Relaxed surfaces of GaTaW8Se3S15 (P-3m1)

Miller indices refer to the conventional cell with roughly a = 9.6 Å, c = 13.6 Å. A slab's termination, or an adsorbate's site, needn't be the most stable one. Unless it was free, the lattice is the bulk crystal's, which may come from another functional.

A (0001) slab (2 Ga, 30 S, 6 Se, 2 Ta and 16 W atoms), relaxed in r2SCAN+rVV10:
56
Lattice="9.6319 0 0 -4.816 8.3415 0 0 0 25.3469" pbc="T T F"
S 4.816 0.897 7.435
S 0 3.701 7.443
S 3.185 3.722 7.435
S 6.447 3.722 7.435
S -1.611 6.491 7.443
S 1.611 6.491 7.443
S 1.597 0.922 7.496
S 8.035 0.922 7.496
S 4.816 6.497 7.496
W -1.599 2.791 9.006
W 1.599 2.791 9.006
Ta 4.816 2.78 8.998
W -3.199 5.561 9.006
W 0 5.561 8.984
W 3.199 5.561 9.006
W -1.599 8.331 9.006
W 1.599 8.331 9.006
W 0 0 9.052
S 0 3.718 10.54
S -1.596 6.483 10.54
S 1.596 6.483 10.54
S 4.816 0.884 10.57
S 3.173 3.729 10.57
S 6.459 3.729 10.57
Se 1.627 0.939 10.742
Se 8.005 0.939 10.742
Se 4.816 6.463 10.742
Ga 4.816 2.78 12.6
Ga 0 5.561 12.747
Se 0 1.879 14.605
Se -3.189 7.402 14.605
Se 3.189 7.402 14.605
S 3.22 1.859 14.807
S 6.412 1.859 14.807
S -1.643 4.613 14.777
S 1.643 4.613 14.777
S 4.816 4.624 14.807
S 0 7.458 14.777
W 0 0 16.295
W 3.217 0.01 16.34
W 6.415 0.01 16.34
W 1.617 2.781 16.34
W 8.015 2.781 16.34
Ta 0 5.561 16.349
W 3.217 5.551 16.34
W 6.415 5.551 16.34
W 4.816 2.78 16.363
S 0 1.844 17.851
S 3.205 1.85 17.904
S 6.427 1.85 17.904
S -1.631 4.619 17.912
S 1.631 4.619 17.912
S 4.816 4.641 17.904
S -3.219 7.419 17.851
S 0 7.445 17.912
S 3.219 7.419 17.851

A (01-12) slab (6 Ga, 90 S, 18 Se, 6 Ta and 48 W atoms), relaxed in r2SCAN+rVV10:
168
Lattice="9.6319 0 0 0 21.5035 0 0 0 30.6016" pbc="T T F"
S 4.816 4.486 6.936
Se 3.165 18.422 7.218
Se 6.467 18.422 7.218
Se 0 8.19 7.438
S 3.251 8.294 7.633
S 6.381 8.294 7.633
S 1.732 4.493 7.845
S 7.899 4.493 7.845
S 0 17.737 7.804
W 0 5.833 8.097
W 3.571 6.069 8.092
W 6.061 6.069 8.092
S 4.816 0.205 8.224
S 1.616 0.071 8.253
S 8.015 0.071 8.253
Ga 0 12.414 8.312
Ta 0 19.82 8.789
W 3.339 19.973 8.842
W 6.293 19.973 8.842
S 1.643 10.552 9.205
S 7.989 10.552 9.205
S 4.816 10.63 9.256
W 1.61 8.146 9.464
W 8.022 8.146 9.464
W 4.816 8.252 9.537
Ga 0 16.804 10.023
S 0 2.015 10.245
S 3.191 2.077 10.221
S 6.441 2.077 10.221
S 0 6.511 10.276
S 3.242 6.535 10.323
S 6.39 6.535 10.323
S 1.652 19.343 10.499
S 7.98 19.343 10.499
S 4.816 19.372 10.577
W 1.625 0.308 10.703
W 8.007 0.308 10.703
W 4.816 0.365 10.719
Se 3.188 12.992 10.755
Se 6.444 12.992 10.755
S 0 12.939 10.922
W 3.22 10.472 11.049
W 6.412 10.472 11.049
Ta 0 10.46 11.055
S 1.629 8.8 11.794
S 8.003 8.8 11.794
S 4.816 8.862 11.855
S 4.816 4.045 12.03
S 1.589 4.029 12.09
S 8.043 4.029 12.09
Se 4.816 15.258 12.487
S 3.21 21.445 12.473
S 6.422 21.445 12.473
W 0 2.308 12.64
W 3.207 2.341 12.608
W 6.425 2.341 12.608
S 1.593 15.129 12.633
S 8.039 15.129 12.633
Se 0 21.275 12.579
W 1.601 12.723 12.714
W 4.816 12.735 12.675
W 8.031 12.723 12.714
S 0 11.053 13.422
S 3.213 11.074 13.372
S 6.419 11.074 13.372
Ga 4.816 19.305 13.503
S 0 6.151 13.82
S 3.182 6.166 13.825
S 6.45 6.166 13.825
S 4.816 1.98 14.375
W 1.589 4.455 14.449
Ta 4.816 4.456 14.43
W 8.043 4.455 14.449
W 0 14.89 14.421
W 3.196 14.896 14.408
W 6.435 14.896 14.408
S 0 17.305 14.358
S 3.168 17.31 14.352
S 6.464 17.31 14.352
Se 1.62 1.911 14.545
Se 8.012 1.911 14.545
S 4.816 13.232 15.028
S 1.609 13.206 15.071
S 8.023 13.206 15.071
S 1.609 8.297 15.531
S 8.023 8.297 15.531
S 4.816 8.271 15.573
Se 1.62 19.592 16.057
Se 8.012 19.592 16.057
S 0 4.199 16.244
S 3.168 4.193 16.25
S 6.464 4.193 16.25
W 0 6.614 16.181
W 3.196 6.608 16.194
W 6.435 6.608 16.194
W 1.589 17.049 16.153
Ta 4.816 17.047 16.172
W 8.043 17.049 16.153
S 4.816 19.524 16.226
S 3.182 15.338 16.776
S 6.45 15.338 16.776
S 0 15.353 16.782
Ga 4.816 2.198 17.099
S 3.213 10.429 17.23
S 6.419 10.429 17.23
S 0 10.45 17.18
W 1.601 8.781 17.888
W 4.816 8.769 17.926
W 8.031 8.781 17.888
Se 0 0.229 18.022
S 1.593 6.374 17.969
S 8.039 6.374 17.969
W 0 19.196 17.962
W 3.207 19.163 17.993
W 6.425 19.163 17.993
S 3.21 0.058 18.129
S 6.422 0.058 18.129
Se 4.816 6.245 18.114
S 1.589 17.475 18.512
S 8.043 17.475 18.512
S 4.816 17.458 18.572
S 4.816 12.642 18.747
S 1.629 12.703 18.808
S 8.003 12.703 18.808
Ta 0 11.043 19.547
W 3.22 11.031 19.552
W 6.412 11.031 19.552
S 0 8.564 19.679
Se 3.188 8.511 19.846
Se 6.444 8.511 19.846
W 4.816 21.139 19.883
W 1.625 21.196 19.898
W 8.007 21.196 19.898
S 4.816 2.131 20.024
S 1.652 2.161 20.103
S 7.98 2.161 20.103
S 0 14.992 20.326
S 3.242 14.969 20.279
S 6.39 14.969 20.279
S 3.191 19.427 20.381
S 6.441 19.427 20.381
S 0 19.489 20.356
Ga 0 4.7 20.579
W 4.816 13.251 21.065
W 1.61 13.358 21.138
W 8.022 13.358 21.138
S 4.816 10.874 21.346
S 1.643 10.951 21.397
S 7.989 10.951 21.397
W 3.339 1.531 21.759
W 6.293 1.531 21.759
Ta 0 1.684 21.812
Ga 0 9.089 22.29
S 1.616 21.433 22.349
S 8.015 21.433 22.349
S 4.816 21.299 22.378
W 3.571 15.434 22.51
W 6.061 15.434 22.51
W 0 15.671 22.504
S 0 3.767 22.798
S 1.732 17.011 22.757
S 7.899 17.011 22.757
S 3.251 13.209 22.968
S 6.381 13.209 22.968
Se 0 13.313 23.164
Se 3.165 3.082 23.384
Se 6.467 3.082 23.384
S 4.816 17.017 23.666

A (01-12) slab (8 Ga, 120 S, 24 Se, 8 Ta and 64 W atoms), relaxed in r2SCAN+rVV10:
224
Lattice="9.6319 0 0 0 21.5035 0 0 0 35.8647" pbc="T T F"
S 4.816 4.645 6.834
Se 3.156 18.292 7.223
Se 6.476 18.292 7.223
Se 0 8.33 7.432
S 3.25 8.435 7.629
S 6.382 8.435 7.629
S 1.734 4.619 7.773
S 7.898 4.619 7.773
S 0 17.61 7.846
W 0 5.956 8.036
W 3.571 6.198 8.03
W 6.061 6.198 8.03
S 4.816 0.101 8.142
S 1.615 21.47 8.176
S 8.017 21.47 8.176
Ga 0 12.537 8.412
Ta 0 19.728 8.759
W 3.34 19.885 8.806
W 6.292 19.885 8.806
S 1.642 10.651 9.259
S 4.816 10.728 9.312
S 7.99 10.651 9.259
W 1.61 8.239 9.455
W 8.022 8.239 9.455
W 4.816 8.344 9.53
S 0 1.969 10.12
S 3.192 2.029 10.092
S 6.44 2.029 10.092
Ga 0 16.748 10.092
S 0 6.586 10.228
S 3.243 6.607 10.271
S 6.389 6.607 10.271
S 1.653 19.302 10.479
S 7.979 19.302 10.479
W 1.626 0.271 10.618
W 4.816 0.326 10.632
W 8.006 0.271 10.618
S 4.816 19.33 10.556
Se 3.187 13.049 10.869
Se 6.445 13.049 10.869
S 0 12.992 11.035
Ta 0 10.514 11.107
W 3.22 10.526 11.102
W 6.412 10.526 11.102
S 1.629 8.837 11.801
S 8.003 8.837 11.801
S 1.592 4.03 11.934
S 4.816 4.044 11.878
S 8.04 4.03 11.934
S 4.816 8.896 11.864
S 3.213 21.443 12.393
S 6.419 21.443 12.393
W 0 2.315 12.508
W 3.208 2.342 12.474
W 6.424 2.342 12.474
Se 0 21.281 12.503
Se 4.816 15.269 12.631
W 1.601 12.737 12.821
W 4.816 12.749 12.783
W 8.031 12.737 12.821
S 1.592 15.139 12.777
S 8.04 15.139 12.777
S 3.213 11.074 13.441
S 6.418 11.074 13.441
S 0 11.053 13.49
Ga 4.816 19.258 13.556
S 0 6.179 13.678
S 3.187 6.196 13.687
S 6.445 6.196 13.687
S 4.816 2.002 14.241
W 1.599 4.478 14.29
Ta 4.816 4.474 14.279
W 8.033 4.478 14.29
Se 1.622 1.935 14.412
Se 8.01 1.935 14.412
W 3.197 14.884 14.547
W 6.435 14.884 14.547
S 0 17.286 14.487
S 3.168 17.291 14.48
S 6.464 17.291 14.48
W 0 14.879 14.562
S 4.816 13.213 15.149
S 1.609 13.188 15.192
S 8.023 13.188 15.192
S 1.613 8.326 15.441
S 8.019 8.326 15.441
S 4.816 8.295 15.487
W 0 6.631 16.043
S 0 4.212 16.062
S 3.171 4.198 16.095
S 6.461 4.198 16.095
W 3.199 6.612 16.061
W 6.433 6.612 16.061
Se 1.625 19.575 16.101
Se 8.006 19.575 16.101
W 1.589 17.045 16.281
Ta 4.816 17.044 16.3
W 8.043 17.045 16.281
S 4.816 19.512 16.273
S 3.182 15.337 16.924
S 6.45 15.337 16.924
S 0 15.354 16.931
Ga 4.816 2.182 16.984
S 3.223 10.434 17.231
S 6.409 10.434 17.231
S 0 10.453 17.168
S 1.598 6.358 17.83
S 8.034 6.358 17.83
W 1.601 8.76 17.815
W 8.031 8.76 17.815
Se 0 0.265 17.89
W 4.816 8.734 17.857
S 3.218 0.114 18.034
S 6.414 0.114 18.034
Se 4.816 6.207 17.975
W 0 19.241 18.008
W 3.215 19.215 18.05
W 6.417 19.215 18.05
S 1.593 17.541 18.633
S 8.039 17.541 18.633
S 4.816 17.522 18.697
Ga 0 4.29 18.881
S 1.634 12.638 18.941
S 4.816 12.622 18.933
S 7.998 12.638 18.941
S 0 8.463 19.592
Ta 0 10.931 19.565
W 3.227 10.93 19.584
W 6.405 10.93 19.584
S 1.645 2.274 19.77
S 4.816 2.26 19.803
S 7.987 2.274 19.77
Se 3.191 8.4 19.763
Se 6.441 8.4 19.763
W 4.816 21.344 19.822
W 1.617 21.363 19.804
W 8.015 21.363 19.804
S 3.203 19.649 20.423
S 6.429 19.649 20.423
S 0 19.68 20.378
S 0 14.762 20.716
S 3.207 14.787 20.673
S 6.425 14.787 20.673
W 1.619 13.091 21.318
W 4.816 13.096 21.302
W 8.013 13.091 21.318
S 1.648 10.684 21.385
S 4.816 10.689 21.377
S 7.984 10.684 21.385
Se 3.194 4.537 21.452
Se 6.438 4.537 21.452
Ta 0 1.998 21.585
W 3.217 1.994 21.575
W 6.415 1.994 21.575
S 0 4.47 21.623
S 1.629 0.276 22.178
S 4.816 0.293 22.187
S 8.003 0.276 22.178
Ga 0 8.717 22.309
S 1.603 16.901 22.424
S 4.816 16.922 22.375
S 8.029 16.901 22.424
W 3.215 15.238 23.043
W 6.417 15.238 23.043
S 3.224 12.836 23.088
S 6.408 12.836 23.088
W 0 15.226 23.082
Se 0 12.706 23.233
W 1.608 4.13 23.391
W 8.024 4.13 23.391
W 4.816 4.157 23.357
Se 4.816 6.694 23.362
S 1.603 6.532 23.471
S 8.029 6.532 23.471
S 3.224 2.442 23.93
S 6.408 2.442 23.93
S 0 2.428 23.987
S 0 19.079 24.001
S 3.187 19.138 24.064
S 6.445 19.138 24.064
S 4.816 14.983 24.829
W 1.596 17.449 24.763
W 8.036 17.449 24.763
Ta 4.816 17.461 24.757
Se 1.629 14.926 24.996
Se 8.003 14.926 24.996
W 0 6.145 25.232
W 3.19 6.2 25.246
W 6.442 6.2 25.246
S 0 8.645 25.308
S 3.163 8.673 25.385
S 6.469 8.673 25.385
S 1.573 21.368 25.594
S 4.816 21.389 25.637
S 8.059 21.368 25.594
S 4.816 4.503 25.744
S 1.624 4.443 25.772
S 8.008 4.443 25.772
Ga 4.816 11.228 25.772
W 0 19.631 26.334
W 3.206 19.736 26.409
W 6.426 19.736 26.409
S 0 17.247 26.553
S 3.174 17.324 26.605
S 6.458 17.324 26.605
W 1.476 8.09 27.059
W 8.156 8.09 27.059
Ta 4.816 8.247 27.106
Ga 4.816 15.438 27.452
S 0 6.371 27.723
S 3.201 6.505 27.689
S 6.431 6.505 27.689
W 1.245 0.273 27.835
W 8.387 0.273 27.835
W 4.816 0.515 27.829
S 4.816 10.365 28.018
S 3.082 1.852 28.092
S 6.55 1.852 28.092
S 1.566 19.54 28.236
S 8.066 19.54 28.236
Se 4.816 19.645 28.433
Se 1.66 9.683 28.641
Se 7.972 9.683 28.641
S 0 1.826 29.031

A (10-10) slab (4 Ga, 60 S, 12 Se, 4 Ta and 32 W atoms), relaxed in r2SCAN+rVV10 with the first 43 atoms held:
112
Lattice="9.6319 0 0 0 13.5676 0 0 0 31.6008" pbc="T T F"
S 0 8.347 13.031
S 3.187 8.344 13.01
S 6.445 8.344 13.01
S 0 11.444 13.014
S 3.172 11.477 13.001
S 6.46 11.477 13.001
W 1.599 9.911 13.941
W 8.032 9.911 13.941
W 1.617 3.656 13.951
W 4.816 3.68 13.951
W 8.015 3.656 13.951
Ta 4.816 9.906 13.951
Ga 4.816 13.495 13.951
Se 0 1.92 14.852
S 3.22 2.124 14.872
S 6.412 2.124 14.872
S 0 5.167 14.888
S 3.204 5.22 14.881
S 6.428 5.22 14.881
S 4.816 8.344 15.832
S 1.597 8.401 15.809
S 8.035 8.401 15.809
S 4.816 11.477 15.85
Se 1.628 11.648 15.791
Se 8.004 11.648 15.791
W 0 3.611 16.731
W 3.216 3.656 16.721
W 6.415 3.656 16.721
W 3.216 9.911 16.741
W 6.415 9.911 16.741
W 0 9.957 16.731
S 4.816 2.091 17.613
S 4.816 5.223 17.631
Se 1.628 1.92 17.671
Se 8.004 1.92 17.671
S 1.597 5.167 17.653
S 8.035 5.167 17.653
S 3.204 8.347 18.581
S 6.428 8.347 18.581
S 0 8.401 18.575
S 3.22 11.444 18.59
S 6.412 11.444 18.59
Se 0 11.648 18.611
Se 6.359 10.475 6.918
S 3.163 8.946 7.006
S 9.609 8.331 7.553
S 0.136 11.425 7.609
Se 6.243 1.536 7.809
Se 3.034 1.527 8.035
W 8.179 9.897 8.446
W 1.65 9.809 8.53
W 4.609 9.83 8.531
W 7.565 3.174 8.935
W 4.76 3.234 9.001
S 9.581 4.624 8.954
S 3.151 4.953 9.14
S 6.289 5.091 9.121
S 9.35 1.701 9.287
W 1.801 3.039 9.403
Se 4.766 11.662 10.126
S 4.823 8.322 10.238
S 8.008 8.35 10.246
S 8.032 11.457 10.224
S 1.589 8.289 10.304
S 1.636 11.447 10.257
W 6.421 9.917 11.145
Ga 9.63 13.517 11.138
Ta 9.428 3.607 11.226
W 3.197 9.885 11.172
W 9.63 9.885 11.194
W 6.408 3.72 11.268
W 3.433 3.808 11.302
S 1.739 2.093 11.736
S 4.853 2.106 12.06
S 1.571 5.194 12.101
S 8.005 5.308 12.134
S 7.898 2.037 12.171
S 4.897 5.4 12.196
W 1.599 3.662 19.521
Ta 4.815 3.652 19.505
W 8.033 3.662 19.52
W 1.616 9.905 19.497
W 4.816 9.877 19.521
W 8.016 9.905 19.495
S 0 5.24 20.381
S 6.44 5.25 20.393
S 3.192 5.251 20.393
S 0 2.142 20.471
S 3.178 2.12 20.516
S 6.453 2.121 20.516
S 1.561 8.247 21.28
S 8.072 8.237 21.268
S 4.82 8.314 21.448
S 1.592 11.455 21.37
S 8.04 11.465 21.358
Ga 4.816 0.487 21.601
S 4.819 11.291 21.551
W 3.034 9.802 22.21
W 6.617 9.802 22.208
W 0 3.775 22.291
W 3.169 3.797 22.284
W 6.463 3.796 22.284
Ta 9.619 9.836 22.298
Ga 0.002 0.446 22.548
S 4.816 5.237 23.232
S 1.611 5.307 23.193
S 8.021 5.307 23.192
S 1.547 2.292 23.347
S 8.085 2.291 23.346
Se 4.816 2.217 23.488
S 7.776 9.758 24.129
Se 1.867 9.751 24.275

A (0001) slab (2 Ga, 30 S, 6 Se, 2 Ta and 16 W atoms), relaxed in r2SCAN+rVV10:
56
Lattice="9.6319 0 0 -4.816 8.3415 0 0 0 28.3215" pbc="T T F"
Ga 0 5.561 7.649
Se 0 1.873 9.298
Se -3.194 7.405 9.298
Se 3.194 7.405 9.298
S 3.231 1.865 9.489
S 6.401 1.865 9.489
S -1.659 4.603 9.462
S 1.659 4.603 9.462
S 4.816 4.611 9.489
S 0 7.477 9.462
W 0 0 10.991
W 3.21 0.017 11.026
W 6.422 0.017 11.026
W 1.62 2.771 11.026
W 8.012 2.771 11.026
Ta 0 5.561 11.027
W 3.226 5.553 11.026
W 6.406 5.553 11.026
W 4.816 2.78 11.052
S 0 1.845 12.543
S -3.218 7.419 12.543
S 3.218 7.419 12.543
S 3.203 1.849 12.594
S 6.429 1.849 12.594
S -1.628 4.621 12.587
S 1.628 4.621 12.587
S 4.816 4.643 12.594
S 0 7.44 12.587
S 4.816 0.901 15.735
S 0 3.699 15.727
S 3.188 3.72 15.735
S 6.443 3.72 15.735
S -1.613 6.492 15.727
S 1.613 6.492 15.727
S 1.598 0.923 15.779
S 8.034 0.923 15.779
S 4.816 6.496 15.779
W 0 0 17.331
W -1.59 2.788 17.295
W 1.59 2.788 17.295
Ta 4.816 2.78 17.294
W -3.196 5.57 17.295
W 0 5.561 17.27
W 3.196 5.57 17.295
W -1.606 8.325 17.295
W 1.606 8.325 17.295
S 0 3.731 18.832
S -1.585 6.476 18.832
S 1.585 6.476 18.832
S 4.816 0.864 18.86
S 3.156 3.739 18.86
S 6.475 3.739 18.86
Se 1.622 0.936 19.023
Se 8.01 0.936 19.023
Se 4.816 6.469 19.023
Ga 4.816 2.78 20.672

A (21-32) slab (8 Ga, 120 S, 24 Se, 8 Ta and 64 W atoms), relaxed in r2SCAN+rVV10 with the first 88 atoms held:
224
Lattice="16.6389 0 0 -5.4875 22.9142 0 0 0 26.152" pbc="T T F"
S 10.399 21.306 10.947
S 10.713 3.555 11.049
W 11.365 8.64 11.048
S -2.171 11.149 11.029
W -1.58 16.292 11.048
W 7.631 1.007 11.069
S 1.513 18.825 11.064
S 14.237 2.516 11.299
W 0.732 5.03 11.285
S 1.319 10.149 11.31
W 4.446 12.672 11.274
S 5.075 17.763 11.281
Ta 8.166 20.318 11.283
S 5.444 0.066 11.439
S 9.171 7.694 11.389
S 12.856 15.37 11.37
S 1.98 3.074 11.904
S 5.707 10.702 11.853
S 9.447 18.313 11.923
S 9.832 0.619 11.983
W 10.419 5.738 12.008
S 13.553 8.252 11.994
Ta -2.502 13.364 12.01
S 0.589 15.919 12.012
W 1.218 21.01 12.018
W -0.213 2.128 12.245
S 0.438 7.213 12.244
W 3.52 9.761 12.224
S 4.151 14.857 12.229
W 7.244 17.391 12.245
S 11.904 12.377 12.346
S 7.835 22.534 12.264
Se 8.083 4.848 12.448
Se -1.134 20.14 12.408
Ga 8.304 10.129 12.63
Se 4.952 7.74 12.778
S 1.056 0.168 12.852
S 12.623 5.348 12.921
S 8.496 15.438 12.868
S 3.412 20.6 12.94
W 9.483 2.795 12.968
W 13.197 10.438 12.958
S -0.285 12.97 12.963
W 0.244 18.1 12.984
S -0.536 4.317 13.212
W 2.632 6.817 13.168
S 3.161 11.947 13.189
W 6.318 14.479 13.194
S 6.892 19.569 13.231
W 10.032 22.122 13.184
S 7.307 1.835 13.3
S 11.019 9.479 13.284
Se -2.076 17.177 13.374
Ga 11.211 14.788 13.522
Se 4.01 4.778 13.744
Se 11.432 20.069 13.704
S 7.611 12.54 13.806
S 11.68 2.383 13.888
W 12.271 7.527 13.907
S -1.274 10.06 13.923
W -0.644 15.156 13.928
S 2.438 17.704 13.908
W 3.089 22.789 13.907
W 1.658 3.907 14.134
S 2.287 8.998 14.14
Ta 5.378 11.553 14.143
W 9.096 19.179 14.144
S 15.17 1.384 14.169
S 10.068 6.605 14.229
S 5.962 16.665 14.158
S 0.896 21.843 14.248
S -2.831 14.215 14.299
S 2.919 1.937 14.713
S 6.659 9.547 14.782
S 1.557 14.768 14.842
S 10.344 17.223 14.764
Ta 11.349 4.599 14.869
S 14.44 7.154 14.871
W -1.57 12.245 14.878
W 2.144 19.888 14.867
S 5.278 22.401 14.853
W 0.732 0.996 15.083
S 1.363 6.092 15.088
W 4.456 8.625 15.104
S 5.047 13.769 15.123
W 8.15 16.277 15.104
S 8.802 21.362 15.103
S 9.116 3.612 15.205
S -0.815 7.392 6.463
S 12.045 0.112 6.693
S 2.416 13.865 6.689
S 6.905 3.713 6.776
S -2.379 18.966 6.885
Se 10.64 11.434 6.982
S 15.007 3.115 7.087
S 5.277 19.003 7.179
S 5.465 0.538 7.406
W 0.546 8.791 7.637
S 12.593 15.896 7.62
S 8.795 8.261 7.661
W 13.711 1.359 7.862
S 0.892 11.043 7.856
Se 5.832 14.755 7.876
W 4.752 16.965 7.919
Se 9.713 22.361 7.986
S 2.131 7.165 8.064
W 6.811 2.184 8.234
S 9.791 4.695 8.22
S 13.565 12.35 8.209
S 0.636 19.903 8.192
W 10.461 9.645 8.332
W -2.458 17.391 8.294
Ta -0.102 6.286 8.54
W 3.491 13.842 8.519
W 7.325 21.759 8.487
S 8.349 19.559 8.848
S 4.706 11.847 8.938
S 1.014 4.19 8.978
S 8.908 1.723 9.095
S 12.647 9.329 9.087
S -0.298 16.988 9.085
W 9.542 6.711 9.207
W 13.179 14.354 9.22
Ta 0.314 21.959 9.204
W 15.465 3.116 9.394
Se 7.132 5.938 9.366
S 3.202 16.096 9.436
W 6.232 18.287 9.364
S -1.968 21.17 9.442
W 2.544 10.978 9.465
Se 10.861 13.622 9.526
S -0.613 8.42 9.585
Ga 10.843 18.881 9.602
S 12.374 0.854 9.683
S 3.804 9.004 9.932
Se 7.799 16.469 9.888
S 0.169 1.321 10.002
S 11.728 6.454 10.096
W 12.279 11.529 10.1
S -1.216 14.118 10.063
W -0.658 19.152 10.127
S 2.531 21.726 10.113
W 8.517 3.885 10.151
Ga 6.679 8.318 10.196
S 5.929 20.707 10.163
W 14.613 0.355 10.325
S 15.105 5.357 10.282
W 1.653 7.964 10.309
Se 6.122 3.02 10.415
S 10.046 10.617 10.375
S 2.192 13.151 10.38
W 5.458 15.564 10.353
S -2.895 18.27 10.383
Ga 2.978 0.404 10.468
Se 3.057 5.915 10.846
Se 6.805 13.51 10.889
Se 12.71 11.407 15.263
Se -0.181 19.002 15.306
Ga 5.386 1.599 15.684
Se -3.246 21.897 15.737
W 10.389 1.648 15.827
S 5.771 6.647 15.769
W 14.057 9.354 15.8
S 0.684 11.766 15.772
S 9.469 14.3 15.777
W 1.224 16.953 15.843
S 4.41 19.56 15.87
S 0.346 3.192 16.039
S 13.586 4.21 15.989
W 3.534 5.765 16.025
Ga -3.803 16.599 15.956
W 10.998 21.033 16.001
S 8.195 0.682 16.15
S 4.092 10.8 16.089
W 7.236 13.388 16.052
S 7.787 18.463 16.056
S -0.928 15.913 16.22
Se 11.716 8.448 16.264
S 12.628 1.148 16.469
Ga 8.672 6.036 16.55
Se 8.654 11.295 16.626
S 3.49 16.497 16.568
S 4.845 3.747 16.71
S -0.325 8.822 16.716
W 0.332 13.939 16.687
W 13.283 6.63 16.788
Se -4.256 18.98 16.786
W 4.05 21.802 16.758
Ta 2.562 2.958 16.948
W 6.336 10.563 16.932
W 9.973 18.206 16.945
S 16.094 0.279 17.057
S 3.174 7.929 17.067
S 6.868 15.588 17.065
S -1.83 13.07 17.214
S 1.862 20.727 17.175
S 11.166 5.358 17.304
W -0.615 11.075 17.633
Ta 2.978 18.631 17.612
W 12.19 3.158 17.665
W 9.054 15.272 17.82
W 5.334 7.526 17.858
S 5.95 12.567 17.943
S 9.724 20.222 17.932
W -3.935 22.733 17.918
S 2.24 5.014 17.96
S 0.745 17.752 18.088
Se 9.802 2.556 18.166
W -1.875 7.952 18.233
W 11.291 0.644 18.29
Se 13.683 10.162 18.276
S 1.984 13.874 18.296
S 6.922 9.022 18.532
W 2.33 16.126 18.515
S 10.72 16.656 18.491
S 2.898 1.465 18.746
S 14.238 5.914 18.973
S 4.508 21.802 19.065
Se 8.875 13.483 19.17
S 5.255 5.951 19.267
S -4.029 21.204 19.376
S 12.958 1.891 19.459
S 0.46 11.053 19.463
S 3.692 17.525 19.689
